Relaxed crystal structures

CsRbPb2F6 (Amm2), relaxed in r2SCAN:
{"group": "Amm2", "cell": {"a": 4.764, "b": 9.241, "c": 9.938}, "sites": [["Cs", "2a", 0, 0, 0], ["Rb", "2a", 0, 0, 0.4361], ["Pb", "4e", 0.5, 0.2401, 0.7312], ["F", "2b", 0.5, 0, 0.2085], ["F", "2b", 0.5, 0, 0.8263], ["F", "4d", 0, 0.2372, 0.2584], ["F", "4e", 0.5, 0.198, 0.4496]]}

RbSnF3 (P21/m), relaxed in r2SCAN:
{"group": "P2_1/m", "cell": {"a": 4.364, "b": 6.211, "c": 9.086, "beta": 118.16}, "sites": [["Rb", "2e", 0.3745, 0.25, 0.6261], ["Sn", "2e", -0.1086, 0.25, 0.1353], ["F", "2e", 0.4565, 0.25, 0.2022], ["F", "4f", 0.0673, 0.0193, 0.3147]]}

RbGeCl3 (P21/m), relaxed in r2SCAN:
{"group": "P2_1/m", "cell": {"a": 5.832, "b": 6.982, "c": 8.501, "beta": 115.53}, "sites": [["Rb", "2e", 0.3832, 0.25, 0.7076], ["Ge", "2e", 0.0453, 0.25, 0.1222], ["Cl", "2e", 0.4481, 0.25, 0.1263], ["Cl", "4f", 0.1353, 0.0052, 0.3242]]}

RbSeO2F (P21/m), relaxed in r2SCAN:
{"group": "P2_1/m", "cell": {"a": 4.664, "b": 6.208, "c": 7.441, "beta": 110}, "sites": [["Rb", "2e", 0.349, 0.25, 0.68], ["Se", "2e", 0.063, 0.25, 0.1491], ["F", "2e", 0.4321, 0.25, 0.0959], ["O", "4f", 0.1316, 0.0373, 0.2881]]}

RbBrO3 (R3m), relaxed in r2SCAN:
{"group": "R3m", "cell": {"a": 6.201, "c": 8.099}, "sites": [["Rb", "3a", 0, 0, 0], ["Br", "3a", 0, 0, 0.4732], ["O", "9b", 0.1409, -0.1409, 0.3877]]}

Rb5Hf2Cl13 (C2/m), relaxed in r2SCAN:
{"group": "C2/m", "cell": {"a": 12.479, "b": 7.103, "c": 14.853, "beta": 97.67}, "sites": [["Rb", "2a", 0, 0, 0], ["Rb", "4i", 0.4547, 0, 0.2049], ["Rb", "4i", 0.8181, 0, 0.4022], ["Hf", "4i", 0.1359, 0, 0.2978], ["Cl", "2b", 0, 0.5, 0], ["Cl", "4i", -0.0491, 0, 0.2112], ["Cl", "8j", 0.1931, 0.2415, 0.1982], ["Cl", "4i", 0.313, 0, 0.3909], ["Cl", "8j", 0.0747, 0.243, 0.3973]]}

RbSO2F (P21/m), relaxed in r2SCAN:
{"group": "P2_1/m", "cell": {"a": 4.779, "b": 5.914, "c": 7.34, "beta": 112.45}, "sites": [["Rb", "2e", 0.3768, 0.25, 0.7146], ["S", "2e", 0.0726, 0.25, 0.1759], ["F", "2e", 0.4095, 0.25, 0.1258], ["O", "4f", 0.1287, 0.0446, 0.2975]]}

RbGeF3 (P21/m), relaxed in r2SCAN:
{"group": "P2_1/m", "cell": {"a": 4.887, "b": 5.767, "c": 7.56, "beta": 111.89}, "sites": [["Rb", "2e", 0.3593, 0.25, 0.6944], ["Ge", "2e", 0.0681, 0.25, 0.1407], ["F", "2e", 0.4525, 0.25, 0.1551], ["F", "4f", 0.1461, 0.0242, 0.3244]]}

RbGeCl3 (P213), relaxed in r2SCAN:
{"group": "P2_13", "cell": {"a": 8.908}, "sites": [["Rb", "4a", 0.0649, 0.0649, 0.0649], ["Ge", "4a", 0.3968, 0.3968, 0.3968], ["Cl", "12b", 0.2943, 0.5868, 0.5486]]}

RbSeO2F (P212121), relaxed in r2SCAN:
{"group": "P2_12_12_1", "cell": {"a": 6.727, "b": 7.583, "c": 7.427}, "sites": [["Rb", "4a", -0.0101, 0.1293, 0.1408], ["Se", "4a", 0.4677, 0.3494, 0.3654], ["O", "4a", 0.4352, 0.5401, 0.4656], ["O", "4a", 0.5861, 0.22, 0.5067], ["F", "4a", 0.688, 0.4125, 0.2214]]}
